Relaxed structures from a DFT study of trimethyl(pyrrolidino)silane adsorbed on α-cristobalite SiO2(101) with 2.4 OSiMe3 and 2.4 OH per nm²

They can include metastable forms and reference structures, such as a clean host or a free molecule. Learned potentials proposed many of the starting structures, and made any amorphous part.

A slab (C19H65NO64Si37), relaxed in r2SCAN+rVV10 with the first 40 atoms held:
186
Lattice="12.8567 0 0 -2.0524 12.6918 0 0 0 36" pbc="T T F"
H 7.08 2.814 5
H 3.353 5.987 5
H -0.375 9.16 5
H 8.755 12.333 5
H 1.73 0.184 5.474
H 10.859 3.357 5.474
H 7.132 6.53 5.474
H 3.405 9.703 5.474
O 5.86 1.102 6.332
O 2.133 4.275 6.332
O 11.262 7.448 6.332
O 7.535 10.621 6.332
Si 6.589 2.542 6.355
Si 2.862 5.715 6.355
Si -0.866 8.888 6.355
Si 8.264 12.061 6.355
Si 2.254 0.294 6.843
O 9.267 0.518 6.773
Si 11.383 3.467 6.843
O 5.539 3.691 6.773
Si 7.656 6.64 6.843
O 1.812 6.864 6.773
Si 3.929 9.813 6.843
O 10.941 10.037 6.773
O 0 2.816 6.898
O 9.129 5.989 6.898
O 5.402 9.162 6.898
O 1.675 12.335 6.898
Si 5.232 0.017 7.345
O 2.383 1.84 7.29
Si 1.505 3.19 7.345
O 11.512 5.013 7.29
Si 10.634 6.363 7.345
O 7.785 8.186 7.29
Si 6.907 9.536 7.345
O 4.058 11.358 7.29
O 7.806 2.577 7.414
O 4.078 5.75 7.414
O 0.351 8.923 7.414
O 9.48 12.096 7.414
Si 9.104 1.724 7.83
Si 5.377 4.892 7.848
Si 1.647 8.067 7.841
O 10.412 2.671 7.866
O 6.681 5.845 7.865
O 2.957 9.013 7.866
Si 10.778 11.235 7.855
O -0.773 12.189 7.865
O 5.284 0.644 8.83
O 1.556 3.804 8.843
O 10.675 6.992 8.834
O 6.912 10.136 8.859
O 8.873 1.127 9.302
O 5.186 4.3 9.337
O 1.412 7.485 9.325
O 10.591 10.645 9.349
O 0.475 1.879 10.24
O 9.572 5.072 10.214
O 2.122 11.395 10.197
Si 4.83 0.18 10.305
Si 1.117 3.359 10.332
Si 10.232 6.546 10.321
O 5.848 8.224 10.29
Si 6.492 9.706 10.364
O 11.086 0.575 10.641
Si 9.591 1.166 10.74
O 3.598 6.92 10.68
O 7.353 3.771 10.786
Si 5.839 4.326 10.816
Si 2.103 7.516 10.781
O -0.112 10.114 10.808
Si -1.624 10.681 10.836
O 3.712 1.203 10.86
O 0.007 4.383 10.902
O 9.134 7.576 10.901
O 5.39 10.713 10.996
O 6.092 0.228 11.302
Si 12.544 0.897 11.262
O 9.682 2.676 11.322
O 2.374 3.398 11.344
Si 8.866 4.069 11.273
O 11.505 6.574 11.31
Si 5.06 7.226 11.293
Si 1.4 10.43 11.286
O 5.877 5.835 11.412
O 2.196 9.023 11.375
O 7.764 9.749 11.355
O -1.564 12.196 11.41
O 8.714 0.245 11.713
Si 3.614 2.485 11.842
O 4.96 3.378 11.776
Si -0.106 5.695 11.845
O 1.238 6.594 11.775
O 10.345 9.757 11.817
Si 9.003 8.857 11.887
Si 5.301 12.08 11.864
O 12.457 1.547 12.745
H 12.095 2.434 12.843
O 8.947 4.676 12.775
O 4.977 7.837 12.796
O 1.492 11.095 12.762
H 4.471 8.646 12.924
H 1.151 11.986 12.901
H 8.422 5.456 12.979
O 3.386 1.937 13.336
H 7.411 2.269 13.346
O -0.32 5.232 13.367
O 8.762 8.346 13.387
O 5.135 11.816 13.443
H -0.171 8.27 13.677
H 6.598 6.185 13.898
H 10.984 7.89 13.931
H 9.841 1.124 14.039
H 5.853 1.796 14.013
H 3.621 4.93 14.116
H 6.245 9.756 14.146
C 6.919 1.856 14.23
H 10.424 12.204 14.309
C -0.885 7.837 14.386
H 0.846 3.385 14.481
H -0.207 10.672 14.523
H 7.958 12.127 14.498
H 5.091 4.091 14.61
Si 7.635 0.191 14.658
C 9.49 0.364 14.739
Si -0.377 6.097 14.797
C 7.176 6.388 14.802
Si 7.961 8.079 14.818
H 10.276 10.521 14.836
Si 3.166 2.596 14.855
C 4.038 4.242 14.855
H 2.048 6.557 14.867
H 0.887 1.705 15.004
H 7.068 2.571 15.044
H 7.9 5.585 14.962
C 6.704 9.416 15.072
C 10.703 11.496 15.091
H -0.171 12.348 15.078
C 1.336 2.688 15.162
H 1.603 8.977 15.176
C -0.643 11.364 15.244
H -0.889 8.476 15.274
H 2.376 10.543 15.309
H 10.296 5.112 15.415
H 7.175 10.28 15.545
C 1.312 6.161 15.57
H 6.465 6.336 15.632
H 9.802 0.669 15.741
H 5.904 9.071 15.733
H 3.791 0.407 15.828
H 3.986 4.735 15.829
H 1.657 5.187 15.909
C 11.289 5.15 15.869
C 2.071 9.664 15.882
H 11.642 4.12 15.97
C 3.919 1.453 16.116
H 1.125 2.997 16.189
H 9.889 7.344 16.224
H 3.839 12.011 16.187
H 4.984 1.633 16.262
C 9.148 8.14 16.25
H 9.675 9.092 16.316
H 2.977 9.186 16.266
C 4.903 12.232 16.261
H 1.294 6.829 16.434
C 10.261 11.949 16.485
H 12.403 0.344 16.564
N -0.463 10.881 16.61
H 5.411 11.321 16.578
H 9.227 11.69 16.714
H 11.2 5.57 16.873
H 7.084 0.286 17.05
H 3.42 1.583 17.079
H 8.568 8.021 17.171
Si 0.926 10.118 17.286
C -1.607 11.265 17.442
H -0.315 7.979 17.688
H 10.8 10.379 17.91
H 2.261 12.096 18.05
C 0.347 8.626 18.269
H -1.322 11.944 18.257
C 1.834 11.207 18.516
H 1.189 8.025 18.624
H 2.651 10.654 18.988
H -0.208 8.95 19.154
H 1.163 11.537 19.314

A slab (C19H65NO64Si37), relaxed in r2SCAN+rVV10 with the first 40 atoms held:
186
Lattice="12.8567 0 0 -2.0524 12.6918 0 0 0 36" pbc="T T F"
H 7.08 2.814 5
H 3.353 5.987 5
H -0.375 9.16 5
H 8.755 12.333 5
H 1.73 0.184 5.474
H 10.859 3.357 5.474
H 7.132 6.53 5.474
H 3.405 9.703 5.474
O 5.86 1.102 6.332
O 2.133 4.275 6.332
O 11.262 7.448 6.332
O 7.535 10.621 6.332
Si 6.589 2.542 6.355
Si 2.862 5.715 6.355
Si -0.866 8.888 6.355
Si 8.264 12.061 6.355
Si 2.254 0.294 6.843
O 9.267 0.518 6.773
Si 11.383 3.467 6.843
O 5.539 3.691 6.773
Si 7.656 6.64 6.843
O 1.812 6.864 6.773
Si 3.929 9.813 6.843
O 10.941 10.037 6.773
O 0 2.816 6.898
O 9.129 5.989 6.898
O 5.402 9.162 6.898
O 1.675 12.335 6.898
Si 5.232 0.017 7.345
O 2.383 1.84 7.29
Si 1.505 3.19 7.345
O 11.512 5.013 7.29
Si 10.634 6.363 7.345
O 7.785 8.186 7.29
Si 6.907 9.536 7.345
O 4.058 11.358 7.29
O 7.806 2.577 7.414
O 4.078 5.75 7.414
O 0.351 8.923 7.414
O 9.48 12.096 7.414
Si 9.102 1.723 7.833
Si 5.377 4.893 7.845
Si 1.648 8.066 7.84
O 10.411 2.669 7.866
O 6.682 5.845 7.865
O 2.956 9.014 7.866
Si 10.779 11.233 7.855
O -0.775 12.191 7.865
O 5.255 0.65 8.831
O 1.546 3.812 8.842
O 10.684 6.989 8.837
O 6.925 10.153 8.847
O 8.863 1.127 9.307
O 5.186 4.297 9.331
O 1.424 7.468 9.32
O 10.611 10.622 9.343
O 9.644 5.043 10.22
O 5.888 8.203 10.241
O 2.15 11.388 10.218
Si 4.853 0.174 10.319
O 0.515 1.875 10.253
Si 1.149 3.359 10.342
Si 10.276 6.529 10.331
Si 6.517 9.69 10.342
O 11.105 0.586 10.585
O 3.64 6.903 10.645
Si 9.604 1.148 10.735
O 7.389 3.776 10.722
Si 5.873 4.318 10.793
Si 2.146 7.498 10.762
O -0.087 10.114 10.833
Si -1.606 10.663 10.832
O 3.747 1.168 10.948
O 9.165 7.533 10.934
O 0.047 4.363 10.966
O 5.411 10.68 10.987
Si 12.551 0.889 11.241
O 6.16 0.231 11.256
O 9.683 2.65 11.341
O 2.436 3.403 11.313
Si 8.889 4.054 11.258
O 11.559 6.57 11.308
Si 5.102 7.215 11.257
O 2.241 9.005 11.342
O 7.797 9.732 11.318
Si 1.436 10.407 11.297
O 5.912 5.823 11.4
O -1.567 12.184 11.385
O 8.77 0.195 11.72
O 5.022 3.357 11.761
O 1.298 6.579 11.772
O 10.364 9.732 11.81
Si 5.336 12.055 11.844
Si 3.657 2.497 11.867
Si -0.055 5.702 11.873
Si 9.016 8.838 11.887
O 12.427 1.524 12.73
O 5.032 7.854 12.748
H 12.035 2.399 12.811
O 8.928 4.672 12.757
H 4.629 8.723 12.845
O 1.569 11.025 12.79
H 8.408 5.462 12.932
H 1.131 11.858 12.987
H 7.55 2.121 13.345
O 3.412 2.054 13.396
O -0.257 5.292 13.412
O 8.728 8.363 13.389
O 5.117 11.758 13.406
H 3.077 5.171 13.74
H -0.068 8.284 13.79
H -0.995 10.705 13.813
H 5.877 1.896 13.855
H 11.044 8.025 13.872
H -0.699 12.442 13.895
H 6.615 6.155 13.955
H 4.718 4.625 14.11
C 6.914 1.812 14.179
H 6.475 10.014 14.238
H 9.767 0.499 14.386
C -0.879 7.894 14.416
H 0.685 3.308 14.509
C 3.691 4.654 14.484
C -0.989 11.566 14.48
Si 7.369 0.088 14.715
H 12.077 0.016 14.846
Si 3.116 2.911 14.803
Si -0.498 6.125 14.84
C 7.229 6.356 14.836
Si 7.935 8.082 14.822
H 9.804 10.964 14.802
H 7.084 2.534 14.983
H 7.975 5.569 14.952
H 1.018 1.671 15.068
H 10.122 5.104 15.123
H 5.593 8.788 15.138
C 6.551 9.304 15.061
C 10.481 11.759 15.124
C 9.158 0.154 15.226
C 1.306 2.718 15.183
H -0.924 8.521 15.312
H 3.691 5.257 15.393
H 1.82 6.774 15.44
H 0.739 10.585 15.421
H 7.513 11.893 15.563
C 11.041 5.141 15.71
H 6.557 6.282 15.697
C -0.034 11.319 15.655
H 3.188 12.001 15.662
H 11.398 4.112 15.816
C 1.029 6.18 15.902
H 0.473 12.264 15.924
H 9.283 0.878 16.037
H 6.698 9.873 15.981
C 4.212 12.081 16.036
H 5.152 2.338 16.135
C 4.076 2.201 16.231
H 1.08 3.014 16.21
H 1.433 5.202 16.152
H 9.887 7.455 16.223
C 9.142 8.249 16.226
H 9.678 9.199 16.216
H 4.542 11.077 16.311
H 3.88 1.138 16.376
C 10.75 11.67 16.632
H 10.811 5.515 16.709
N -0.902 10.849 16.732
H 0.753 6.672 16.84
H 6.252 0.004 16.938
H -1.942 12.684 17.037
H 3.753 2.717 17.14
H 8.592 8.183 17.17
H 1.396 8.868 17.198
H 9.923 11.225 17.194
H 2.152 10.395 17.653
C 1.431 9.639 17.972
Si -0.251 10.391 18.274
H 11.37 8.25 18.458
H 1.817 9.178 18.884
H 0.559 12.643 18.945
C -1.409 9.155 19.064
H 10.439 9.562 19.173
C -0.068 11.875 19.407
H -1.035 12.33 19.634
H -1.062 8.87 20.06
H 0.396 11.599 20.357

A slab (C19H65NO64Si37), relaxed in r2SCAN+rVV10 with the first 40 atoms held:
186
Lattice="12.8567 0 0 -2.0524 12.6918 0 0 0 36" pbc="T T F"
H 7.08 2.814 5
H 3.353 5.987 5
H -0.375 9.16 5
H 8.755 12.333 5
H 1.73 0.184 5.474
H 10.859 3.357 5.474
H 7.132 6.53 5.474
H 3.405 9.703 5.474
O 5.86 1.102 6.332
O 2.133 4.275 6.332
O 11.262 7.448 6.332
O 7.535 10.621 6.332
Si 6.589 2.542 6.355
Si 2.862 5.715 6.355
Si -0.866 8.888 6.355
Si 8.264 12.061 6.355
Si 2.254 0.294 6.843
O 9.267 0.518 6.773
Si 11.383 3.467 6.843
O 5.539 3.691 6.773
Si 7.656 6.64 6.843
O 1.812 6.864 6.773
Si 3.929 9.813 6.843
O 10.941 10.037 6.773
O 0 2.816 6.898
O 9.129 5.989 6.898
O 5.402 9.162 6.898
O 1.675 12.335 6.898
Si 5.232 0.017 7.345
O 2.383 1.84 7.29
Si 1.505 3.19 7.345
O 11.512 5.013 7.29
Si 10.634 6.363 7.345
O 7.785 8.186 7.29
Si 6.907 9.536 7.345
O 4.058 11.358 7.29
O 7.806 2.577 7.414
O 4.078 5.75 7.414
O 0.351 8.923 7.414
O 9.48 12.096 7.414
Si 9.106 1.715 7.848
Si 5.374 4.895 7.837
Si 1.647 8.07 7.832
O 10.406 2.673 7.866
O 6.684 5.84 7.865
O 2.959 9.013 7.864
Si 10.775 11.236 7.851
O -0.771 12.183 7.865
O 5.289 0.627 8.848
O 10.677 6.998 8.832
O 7.002 10.142 8.844
O 1.5 3.794 8.858
O 8.932 1.083 9.324
O 5.136 4.305 9.315
O 1.409 7.491 9.311
O 10.546 10.649 9.338
O 2.105 11.359 10.142
O 9.707 5.007 10.213
O 5.964 8.143 10.168
Si 4.843 0.122 10.317
O 0.494 1.854 10.274
Si 10.303 6.508 10.322
Si 6.568 9.635 10.311
Si 1.134 3.338 10.375
O 7.387 3.817 10.582
O 3.659 6.97 10.567
Si 2.158 7.526 10.734
O -0.137 10.065 10.707
O 11.091 0.576 10.837
Si 9.574 1.113 10.807
Si 5.866 4.315 10.75
Si -1.639 10.656 10.808
O 5.422 10.62 10.877
O 3.747 1.124 10.95
O 9.167 7.471 10.955
O 0.077 4.352 11.073
Si 8.857 4.052 11.208
Si 5.121 7.22 11.199
Si 1.357 10.403 11.219
O 6.099 0.087 11.332
O 2.47 3.374 11.289
O 11.598 6.58 11.274
Si 12.596 0.905 11.358
O 9.575 2.623 11.376
O 5.869 5.802 11.398
O 2.194 9.026 11.357
O 7.786 9.661 11.366
O -1.551 12.155 11.417
O 5.075 3.301 11.713
O 1.357 6.562 11.729
O 8.689 0.15 11.759
Si 3.691 2.475 11.84
O 10.358 9.697 11.785
Si 5.314 11.914 11.84
Si -0.024 5.739 11.897
Si 9.032 8.781 11.904
O -0.155 1.692 12.742
O 8.796 4.69 12.698
O 5.034 7.903 12.666
H 4.751 8.821 12.741
O 1.35 11.114 12.68
H 0.888 11.957 12.746
H 8.502 5.603 12.775
H -0.059 8.672 13.081
O 5.128 11.365 13.348
H 9.063 12.038 13.321
O 3.511 2.076 13.389
O 8.796 8.279 13.411
O -0.226 5.614 13.496
H 12.195 1.639 13.604
H 5.633 1.345 13.799
H 7.38 1.533 13.829
H 10.056 2.62 13.849
H 4.444 5.093 13.938
H 11.274 8.392 13.902
H 2.522 7.255 13.984
C -0.503 8.408 14.042
H 9.81 10.686 14.15
H 9.544 0.984 14.25
H 1.483 4.204 14.16
C 9.142 11.536 14.289
H 1.265 0.264 14.421
C 6.522 1.176 14.404
H 5.726 3.992 14.446
H 8.151 11.151 14.527
Si 0.163 6.779 14.64
C 10.007 1.883 14.657
C 4.727 4.358 14.695
H -0.252 9.212 14.739
Si 3.503 2.954 14.809
H 7.681 5.53 14.815
H 6.297 9.337 14.757
H 2.275 11.324 14.765
Si 4.663 12.061 14.793
H 1.112 2.668 14.897
C 1.998 6.988 14.903
H 5.877 7.634 14.853
C 1.764 3.537 14.972
H 9.432 5.664 14.961
Si 8.328 7.928 14.965
N 11.38 1.607 15.121
C 6.552 8.394 15.243
H 6.454 1.794 15.298
H 2.485 6.111 15.328
C 8.486 6.099 15.284
H 11.888 3.617 15.427
H 3.368 10.087 15.373
C 3.152 11.161 15.389
C -1.12 12.636 15.411
H 8.627 3.322 15.526
H 2.134 7.815 15.608
H -0.773 11.611 15.575
Si 9.876 12.687 15.564
H 4.788 4.881 15.655
C 9.254 2.494 15.856
H 1.567 4.039 15.92
H 10.45 8.861 15.94
H 6.91 12.286 15.872
H 3.867 0.787 15.978
C 11.658 2.732 16.03
C 5.949 11.844 16.125
H 1.423 0.574 16.155
H 11.167 6.122 16.178
C 9.394 8.827 16.205
C 3.899 1.839 16.261
H 8.606 1.761 16.336
C -0.618 6.301 16.264
H 6.37 8.5 16.317
H 8.395 5.944 16.364
H 9.044 9.847 16.351
H 6.111 10.8 16.391
H 2.918 11.432 16.422
H 4.879 2.042 16.695
H -0.333 2.528 16.663
H -0.159 5.409 16.694
C 10.365 2.949 16.821
H 3.157 1.992 17.048
H -0.476 7.119 16.976
H 5.579 12.355 17.02
H 10.256 3.989 17.133
H 9.31 8.313 17.167
C 9.487 12.287 17.356
H 8.424 12.148 17.559
H 10.366 2.333 17.722
H 10.014 11.387 17.68
H 11.893 0.416 17.987

A slab (C19H65NO64Si37), relaxed in r2SCAN+rVV10 with the first 40 atoms held:
186
Lattice="12.8567 0 0 -2.0524 12.6918 0 0 0 36" pbc="T T F"
H 7.08 2.814 5
H 3.353 5.987 5
H -0.375 9.16 5
H 8.755 12.333 5
H 1.73 0.184 5.474
H 10.859 3.357 5.474
H 7.132 6.53 5.474
H 3.405 9.703 5.474
O 5.86 1.102 6.332
O 2.133 4.275 6.332
O 11.262 7.448 6.332
O 7.535 10.621 6.332
Si 6.589 2.542 6.355
Si 2.862 5.715 6.355
Si -0.866 8.888 6.355
Si 8.264 12.061 6.355
Si 2.254 0.294 6.843
O 9.267 0.518 6.773
Si 11.383 3.467 6.843
O 5.539 3.691 6.773
Si 7.656 6.64 6.843
O 1.812 6.864 6.773
Si 3.929 9.813 6.843
O 10.941 10.037 6.773
O 0 2.816 6.898
O 9.129 5.989 6.898
O 5.402 9.162 6.898
O 1.675 12.335 6.898
Si 5.232 0.017 7.345
O 2.383 1.84 7.29
Si 1.505 3.19 7.345
O 11.512 5.013 7.29
Si 10.634 6.363 7.345
O 7.785 8.186 7.29
Si 6.907 9.536 7.345
O 4.058 11.358 7.29
O 7.806 2.577 7.414
O 4.078 5.75 7.414
O 0.351 8.923 7.414
O 9.48 12.096 7.414
Si 9.107 1.715 7.848
Si 5.375 4.896 7.835
Si 1.647 8.069 7.832
O 10.407 2.674 7.866
O 6.683 5.842 7.865
O 2.958 9.014 7.864
Si 10.775 11.236 7.851
O -0.771 12.184 7.865
O 5.273 0.64 8.841
O 10.675 6.996 8.833
O 6.983 10.144 8.846
O 1.506 3.789 8.861
O 8.946 1.083 9.326
O 5.146 4.302 9.312
O 1.414 7.479 9.308
O 10.547 10.648 9.337
O 2.127 11.351 10.137
O 9.74 4.995 10.232
O 5.986 8.133 10.183
Si 4.848 0.122 10.312
O 0.519 1.846 10.288
Si 10.324 6.501 10.327
Si 6.576 9.631 10.321
Si 1.154 3.331 10.382
O 3.678 6.963 10.549
O 7.411 3.823 10.571
Si 5.886 4.305 10.742
Si 2.175 7.513 10.725
O -0.121 10.058 10.678
O 11.114 0.578 10.837
Si 9.593 1.105 10.808
Si -1.622 10.648 10.8
O 5.431 10.595 10.926
O 3.751 1.103 10.976
O 9.189 7.457 10.972
O 0.098 4.341 11.085
Si 8.875 4.044 11.218
Si 5.133 7.205 11.2
Si 1.371 10.389 11.203
O 6.13 0.104 11.29
O 2.494 3.368 11.291
O 11.634 6.583 11.258
O 2.211 9.014 11.34
O 7.817 9.663 11.349
Si 12.618 0.894 11.367
O 9.582 2.611 11.39
O 5.879 5.788 11.4
O -1.531 12.143 11.416
O 5.103 3.276 11.694
O 1.387 6.548 11.729
O 8.717 0.127 11.751
Si 3.712 2.467 11.847
O 10.383 9.689 11.782
Si 5.32 11.925 11.842
Si -0.001 5.736 11.896
Si 9.052 8.78 11.903
O 8.804 4.677 12.71
O 5.031 7.878 12.672
H 4.732 8.791 12.744
O 1.356 11.081 12.671
H 0.868 11.907 12.749
O -0.128 1.665 12.761
H 8.508 5.589 12.79
H -0.047 8.667 13.063
O 3.556 2.1 13.409
O 8.806 8.297 13.414
O 5.079 11.454 13.366
H 9.085 12.042 13.362
O -0.215 5.619 13.494
H 5.847 1.634 13.623
H 12.226 1.616 13.626
H 7.601 1.626 13.672
H 4.361 5.186 13.814
H 10.078 2.596 13.887
H 11.278 8.406 13.875
H 2.517 7.249 14.014
C -0.5 8.415 14.023
C 6.704 1.395 14.25
H 1.447 4.174 14.161
H 9.826 10.682 14.185
H 9.574 0.969 14.333
H 5.704 4.155 14.31
C 9.162 11.535 14.327
H 1.306 0.24 14.528
C 4.701 4.489 14.584
Si 0.151 6.788 14.639
H 8.169 11.151 14.563
C 10.045 1.876 14.711
H 7.531 5.617 14.74
H -0.249 9.226 14.713
H 6.375 9.528 14.74
Si 4.608 12.288 14.735
Si 3.543 3.041 14.789
H 2.116 12.145 14.763
H 1.176 2.634 14.934
C 1.981 6.995 14.93
H 5.839 7.858 14.87
C 1.781 3.538 14.979
H 9.274 5.658 15.014
Si 8.303 7.975 14.963
H 6.694 2.067 15.106
H 2.872 10.589 15.07
N 11.424 1.602 15.155
C 6.569 8.577 15.239
C 8.329 6.139 15.271
C 2.944 11.66 15.277
H 11.948 3.609 15.446
H 2.459 6.121 15.369
H 4.773 5.048 15.521
C -1.107 12.617 15.511
H 8.696 3.343 15.582
H 2.113 7.829 15.628
Si 9.888 12.678 15.615
H -0.759 11.595 15.692
C 9.314 2.509 15.913
H 1.576 4.047 15.921
H 10.485 8.767 15.932
H 6.818 12.146 15.915
C 11.72 2.729 16.055
H 11.124 6.117 16.126
C 5.775 11.936 16.144
C -0.665 6.307 16.244
C 9.432 8.785 16.209
H 1.407 0.565 16.265
C 4.015 2.061 16.304
H 8.153 5.981 16.34
H 6.407 8.715 16.312
H 3.46 1.126 16.371
H 5.075 1.829 16.387
H 8.662 1.789 16.405
H 9.141 9.819 16.381
H 2.818 11.808 16.352
H 5.699 10.899 16.471
H -0.264 2.522 16.679
H -0.21 5.418 16.685
C 10.44 2.96 16.862
H -0.553 7.125 16.961
H 5.487 12.565 16.992
H 3.743 2.668 17.174
H 10.342 4.002 17.17
H 9.331 8.256 17.162
C 9.442 12.282 17.394
H 8.371 12.164 17.567
H 9.942 11.372 17.733
H 10.446 2.349 17.767
H 11.847 0.402 18.037

A slab (C12H48O64Si36), relaxed in r2SCAN+rVV10 with the first 40 atoms held:
160
Lattice="12.8567 0 0 -2.0524 12.6918 0 0 0 29" pbc="T T F"
H 7.08 2.814 5
H 3.353 5.987 5
H -0.375 9.16 5
H 8.755 12.333 5
H 1.73 0.184 5.474
H 10.859 3.357 5.474
H 7.132 6.53 5.474
H 3.405 9.703 5.474
O 5.86 1.102 6.332
O 2.133 4.275 6.332
O 11.262 7.448 6.332
O 7.535 10.621 6.332
Si 6.589 2.542 6.355
Si 2.862 5.715 6.355
Si -0.866 8.888 6.355
Si 8.264 12.061 6.355
Si 2.254 0.294 6.843
O 9.267 0.518 6.773
Si 11.383 3.467 6.843
O 5.539 3.691 6.773
Si 7.656 6.64 6.843
O 1.812 6.864 6.773
Si 3.929 9.813 6.843
O 10.941 10.037 6.773
O 0 2.816 6.898
O 9.129 5.989 6.898
O 5.402 9.162 6.898
O 1.675 12.335 6.898
Si 5.232 0.017 7.345
O 2.383 1.84 7.29
Si 1.505 3.19 7.345
O 11.512 5.013 7.29
Si 10.634 6.363 7.345
O 7.785 8.186 7.29
Si 6.907 9.536 7.345
O 4.058 11.358 7.29
O 7.806 2.577 7.414
O 4.078 5.75 7.414
O 0.351 8.923 7.414
O 9.48 12.096 7.414
Si 9.104 1.722 7.835
Si 5.377 4.891 7.847
Si 1.649 8.069 7.839
O 10.411 2.671 7.866
O 6.681 5.845 7.866
O 2.957 9.015 7.865
Si 10.778 11.235 7.854
O -0.774 12.19 7.865
O 5.281 0.634 8.836
O 10.678 7 8.828
O 6.937 10.15 8.847
O 1.52 3.801 8.851
O 8.881 1.124 9.31
O 5.18 4.295 9.334
O 1.43 7.485 9.323
O 10.586 10.64 9.344
O 9.608 5.066 10.214
O 2.118 11.406 10.235
Si 4.838 0.185 10.321
O 0.489 1.886 10.301
Si 10.249 6.549 10.315
O 5.876 8.224 10.259
Si 6.509 9.709 10.341
Si 1.123 3.37 10.359
O 11.094 0.578 10.654
O 7.374 3.767 10.732
O 3.633 6.935 10.671
Si 9.597 1.163 10.752
Si 5.862 4.324 10.8
Si 2.137 7.526 10.771
O -0.111 10.097 10.789
Si -1.621 10.668 10.828
O 3.733 1.216 10.883
O 9.137 7.564 10.893
O 5.399 10.72 10.942
O 0.021 4.376 10.99
O 6.109 0.229 11.313
Si 12.549 0.882 11.294
O 9.682 2.672 11.335
O 2.415 3.43 11.325
Si 8.873 4.068 11.259
O 11.532 6.595 11.289
Si 5.103 7.226 11.273
O 7.771 9.754 11.342
Si 1.389 10.423 11.301
O 5.912 5.833 11.389
O 2.209 9.029 11.372
O -1.556 12.18 11.407
O 8.725 0.241 11.736
Si 3.64 2.511 11.848
O 5 3.383 11.782
O 1.279 6.594 11.758
O 10.345 9.745 11.808
Si 5.316 12.061 11.849
Si -0.085 5.735 11.866
Si 9 8.849 11.874
O 12.448 1.487 12.796
O 8.912 4.683 12.758
O 5.046 7.833 12.777
O 1.43 11.061 12.793
H 12.073 2.365 12.909
H 8.47 5.522 12.918
H 4.667 8.709 12.903
H 1.082 11.95 12.921
O 3.394 1.994 13.349
O -0.304 5.41 13.425
O 8.731 8.325 13.361
H 0.025 8.499 13.431
O 5.143 11.691 13.403
H 7.663 2.134 13.625
H 11.191 8.215 13.845
H 5.98 1.728 13.965
H 3.889 4.957 14.178
C -0.646 8.148 14.221
H 9.901 0.362 14.269
H 6.404 9.872 14.327
C 6.994 1.685 14.365
H 0.94 3.625 14.404
H 6.871 6.044 14.422
H 2.273 6.816 14.514
H 5.258 3.978 14.701
Si -0.159 6.431 14.743
Si 5.463 12.63 14.75
Si 3.188 2.666 14.862
C 4.215 4.221 14.916
Si 8.1 8.133 14.882
H 0.843 1.987 15.048
C 1.373 2.939 15.132
H 8.476 5.638 15.068
C 7.648 6.344 15.133
H 5.674 8.496 15.148
H -0.546 8.85 15.053
C 6.554 9.14 15.12
C 7.291 12.644 15.115
H 7.037 2.315 15.258
C 1.605 6.52 15.327
H 7.697 11.658 15.339
H 1.967 5.582 15.742
H 10.568 5.656 15.741
H 3.428 11.771 15.837
H 4.178 4.7 15.898
H 9.68 9.729 15.911
H 3.33 0.458 15.965
H 9.541 0.596 15.978
H 4.858 1.327 16.129
C 3.777 1.442 16.129
H 1.19 3.341 16.132
C 11.611 5.689 16.058
H 7.209 6.241 16.13
H 1.683 7.283 16.107
H 10.263 8.08 16.132
C 9.37 8.702 16.119
H 6.612 9.679 16.067
C 4.473 11.877 16.132
H 11.926 4.663 16.259
H 4.845 10.885 16.385
H 11.665 6.247 16.995
H 4.507 12.491 17.036
H 3.477 1.774 17.127
H 8.933 8.683 17.121
